Relaxed structures: P6/mmm YGa2(0001) on Fm-3m MgO(100)

3 cells of YGa2(0001) on 5 of MgO(100), with [11-20] along [001]; the film is strained by +0.5% and −3.3% in the plane and +1.8% along its normal. The learned potential PET-MAD placed the film on the substrate, for up to three pairs of terminations. DFT then relaxed up to 6 Å on each side of the interface, with the rest of the substrate held and the rest of the film rigid, and the same atoms of each slab alone.

The interface (18 Ga, 45 Mg, 45 O and 9 Y atoms), relaxed in r2SCAN+rVV10:
117
Lattice="2.9591 2.9591 0 -8.8772 5.9181 0 0 0 43.2" pbc="T T F"
O -1.482 1.479 6.719
O 1.477 1.479 6.719
Mg -2.962 2.959 6.735
Mg -0.003 2.959 6.735
Mg 2.956 2.959 6.735
O -4.441 4.438 6.719
O -1.482 4.438 6.719
Mg -5.921 5.918 6.735
Mg -2.962 5.918 6.735
O -4.441 7.397 6.719
Mg -1.482 1.479 8.823
Mg 1.477 1.479 8.823
O -2.962 2.958 8.842
O -0.003 2.958 8.842
O 2.956 2.958 8.842
Mg -4.441 4.439 8.823
Mg -1.482 4.439 8.823
O -5.921 5.918 8.842
O -2.962 5.918 8.842
Mg -4.441 7.397 8.823
O -1.481 1.479 10.935
O 1.478 1.479 10.935
Mg -2.961 2.959 10.918
Mg -0.002 2.959 10.918
Mg 2.957 2.959 10.918
O -4.44 4.438 10.935
O -1.481 4.438 10.935
Mg -5.92 5.918 10.918
Mg -2.961 5.918 10.918
O -4.44 7.397 10.935
O 0 0 13.018
Mg -1.479 1.479 13.018
Mg 1.48 1.48 13.018
O -2.959 2.959 13.018
O 0 2.959 13.018
Mg -4.439 4.439 13.018
Mg -1.479 4.439 13.018
O -5.918 5.918 13.018
O -2.959 5.918 13.018
Mg -4.439 7.398 13.018
Mg 0 0 15.11
O -1.479 1.479 15.11
O 1.48 1.48 15.11
Mg -2.959 2.959 15.11
Mg 0 2.959 15.11
O -4.439 4.439 15.11
O -1.479 4.439 15.11
Mg -5.918 5.918 15.11
Mg -2.959 5.918 15.11
O -4.439 7.398 15.11
O 0 0 17.203
Mg -1.479 1.479 17.203
Mg 1.48 1.48 17.203
O -2.959 2.959 17.203
O 0 2.959 17.203
Mg -4.439 4.439 17.203
Mg -1.479 4.439 17.203
O -5.918 5.918 17.203
O -2.959 5.918 17.203
Mg -4.439 7.398 17.203
Mg -0.002 0.002 19.305
O -1.486 1.486 19.312
O 1.471 1.488 19.3
Mg -2.959 2.959 19.307
Mg -0.001 2.96 19.306
O -4.429 4.43 19.302
O -1.474 4.433 19.313
Mg -5.918 5.918 19.299
Mg -2.957 5.916 19.308
O -4.438 7.397 19.294
O -0.023 0.022 21.397
Mg -1.478 1.478 21.411
O -0.015 2.973 21.447
Mg -4.443 4.444 21.409
Mg -1.481 4.441 21.415
O -5.918 5.918 21.36
O -2.936 5.896 21.404
Mg -7.394 7.393 21.403
Mg -4.438 7.397 21.392
O -2.945 2.945 21.451
O -4.441 7.4 23.413
Mg 0.048 2.91 23.54
Mg -3.003 3.003 23.544
O -4.442 4.445 23.472
Mg -5.924 5.924 23.474
O -7.398 7.395 23.458
Mg -5.872 8.829 23.546
O -1.46 4.419 23.647
Mg -3.008 5.97 23.564
O -1.489 1.488 23.657
Ga -1.746 1.745 25.91
Ga -1.214 4.173 25.884
Ga -5.068 5.059 26.211
Ga -6.747 6.749 26.275
Ga -0.123 0.12 26.623
Ga -2.823 5.779 26.593
Y 0.44 2.515 28.114
Y -3.422 3.421 28.128
Y -4.411 7.37 28.348
Ga -0.168 0.167 30.19
Ga -1.146 4.101 30.165
Ga -5.085 5.08 30.237
Ga -1.829 1.827 30.374
Ga -2.801 5.758 30.441
Ga -6.76 6.763 30.436
Y 0.478 2.479 32.352
Y -3.467 3.465 32.352
Y -4.454 7.411 32.352
Ga -0.17 0.169 34.433
Ga -1.835 1.833 34.428
Ga -1.156 4.114 34.433
Ga -5.102 5.1 34.433
Ga -2.821 5.778 34.428
Ga -6.767 6.764 34.428
Y 0.473 2.479 36.381
Y -3.472 3.465 36.381
Y -4.459 7.411 36.381

The strained slab of P6/mmm YGa2(0001) alone (18 Ga and 9 Y atoms), relaxed in r2SCAN+rVV10:
27
Lattice="2.9591 2.9591 0 -8.8772 5.9181 0 0 0 24" pbc="T T F"
Ga -0.14 0.17 7.002
Ga -1.808 1.828 7.002
Ga -1.126 4.116 6.997
Ga -5.072 5.102 6.998
Ga -2.794 5.773 7
Ga -6.74 6.76 7.003
Y 0.505 2.48 8.829
Y -3.441 3.466 8.829
Y -4.426 7.41 8.829
Ga -0.143 0.17 10.949
Ga -1.129 4.115 10.947
Ga -5.075 5.101 10.948
Ga -1.809 1.835 10.987
Ga -2.795 5.78 10.988
Ga -6.741 6.766 10.985
Y 0.501 2.484 12.998
Y -3.444 3.47 12.998
Y -4.431 7.416 12.998
Ga -0.147 0.174 15.079
Ga -1.812 1.838 15.074
Ga -1.133 4.119 15.079
Ga -5.079 5.105 15.079
Ga -2.798 5.783 15.074
Ga -6.744 6.769 15.074
Y 0.496 2.484 17.027
Y -3.449 3.47 17.027
Y -4.436 7.416 17.027

The interface (18 Ga, 45 Mg, 45 O and 9 Y atoms), relaxed in r2SCAN+rVV10:
117
Lattice="2.9591 2.9591 0 -8.8772 5.9181 0 0 0 43.2" pbc="T T F"
O -1.482 1.479 6.809
O 1.477 1.479 6.809
Mg -2.962 2.959 6.825
Mg -0.003 2.959 6.825
Mg 2.956 2.959 6.825
O -4.441 4.438 6.809
O -1.482 4.438 6.809
Mg -5.921 5.918 6.825
Mg -2.962 5.918 6.825
O -4.441 7.397 6.809
Mg -1.482 1.479 8.914
Mg 1.477 1.479 8.914
O -2.962 2.958 8.932
O -0.003 2.958 8.932
O 2.956 2.958 8.932
Mg -4.441 4.439 8.914
Mg -1.482 4.439 8.914
O -5.921 5.918 8.932
O -2.962 5.918 8.932
Mg -4.441 7.397 8.914
O -1.481 1.479 11.025
O 1.478 1.479 11.025
Mg -2.961 2.959 11.008
Mg -0.002 2.959 11.008
Mg 2.957 2.959 11.008
O -4.44 4.438 11.025
O -1.481 4.438 11.025
Mg -5.92 5.918 11.008
Mg -2.961 5.918 11.008
O -4.44 7.397 11.025
O 0 0 13.108
Mg -1.479 1.479 13.108
Mg 1.48 1.48 13.108
O -2.959 2.959 13.108
O 0 2.959 13.108
Mg -4.439 4.439 13.108
Mg -1.479 4.439 13.108
O -5.918 5.918 13.108
O -2.959 5.918 13.108
Mg -4.439 7.398 13.108
Mg 0 0 15.2
O -1.479 1.479 15.2
O 1.48 1.48 15.2
Mg -2.959 2.959 15.2
Mg 0 2.959 15.2
O -4.439 4.439 15.2
O -1.479 4.439 15.2
Mg -5.918 5.918 15.2
Mg -2.959 5.918 15.2
O -4.439 7.398 15.2
O 0 0 17.293
Mg -1.479 1.479 17.293
Mg 1.48 1.48 17.293
O -2.959 2.959 17.293
O 0 2.959 17.293
Mg -4.439 4.439 17.293
Mg -1.479 4.439 17.293
O -5.918 5.918 17.293
O -2.959 5.918 17.293
Mg -4.439 7.398 17.293
Mg -0.007 0.008 19.368
O -1.492 1.492 19.415
O 1.47 1.49 19.374
Mg -2.957 2.957 19.414
Mg -0.014 2.973 19.4
O -4.423 4.423 19.41
O -1.477 4.436 19.429
Mg -5.91 5.91 19.364
Mg -2.942 5.901 19.397
O -4.429 7.388 19.37
O -0.006 0.007 21.425
Mg 1.463 1.497 21.43
O -5.911 5.912 21.411
Mg -4.419 7.378 21.419
Mg -1.487 1.488 21.532
O -0.011 2.971 21.548
Mg -4.424 4.424 21.523
O -2.942 5.901 21.529
O -2.954 2.955 21.621
Mg -1.478 4.437 21.593
Mg -5.975 5.975 23.405
Mg -5.844 8.805 23.442
O -7.373 7.374 23.507
O -4.449 7.408 23.477
Mg 0.05 2.91 23.686
O -4.558 4.557 23.735
Mg -3.008 5.966 23.673
O -1.347 1.349 23.772
Mg -2.964 2.965 23.845
O -1.481 4.442 23.758
Y -0.943 0.93 26.188
Y -5.041 5.043 26.175
Y -1.507 4.466 26.351
Ga -4.843 7.803 27.558
Ga 0.136 2.818 28.286
Ga -7.039 7.041 28.282
Ga -3.19 6.147 28.419
Ga -3.815 3.811 28.455
Ga -2.16 2.154 28.584
Y -0.469 0.465 30.365
Y -5.491 5.483 30.388
Y -1.495 4.448 30.452
Ga -2.148 2.141 32.494
Ga 0.133 2.818 32.48
Ga -3.812 3.804 32.48
Ga -3.134 6.086 32.494
Ga -7.08 7.072 32.494
Ga -4.799 7.75 32.48
Y -0.513 0.505 34.554
Y -1.499 4.45 34.554
Y -5.445 5.436 34.554
Ga -2.151 2.136 36.431
Ga 0.13 2.814 36.426
Ga -3.815 3.8 36.426
Ga -3.138 6.082 36.431
Ga -7.083 7.068 36.431
Ga -4.801 7.746 36.426

The strained slab of P6/mmm YGa2(0001) alone (18 Ga and 9 Y atoms), relaxed in r2SCAN+rVV10:
27
Lattice="2.9591 2.9591 0 -8.8772 5.9181 0 0 0 23.04" pbc="T T F"
Y -0.514 0.517 6.478
Y -1.497 4.46 6.477
Y -5.441 5.445 6.477
Ga 0.141 2.82 8.352
Ga -3.803 3.805 8.351
Ga -4.79 7.751 8.355
Ga -2.139 2.141 8.527
Ga -3.126 6.086 8.521
Ga -7.071 7.073 8.516
Y -0.501 0.499 10.545
Y -1.488 4.445 10.545
Y -5.434 5.432 10.544
Ga -2.134 2.134 12.598
Ga 0.147 2.812 12.585
Ga -3.798 3.798 12.585
Ga -3.12 6.08 12.598
Ga -7.066 7.066 12.598
Ga -4.784 7.744 12.585
Y -0.499 0.498 14.658
Y -1.485 4.444 14.658
Y -5.431 5.43 14.658
Ga -2.137 2.13 16.535
Ga 0.145 2.808 16.531
Ga -3.801 3.794 16.531
Ga -3.124 6.075 16.535
Ga -7.069 7.062 16.535
Ga -4.787 7.739 16.531
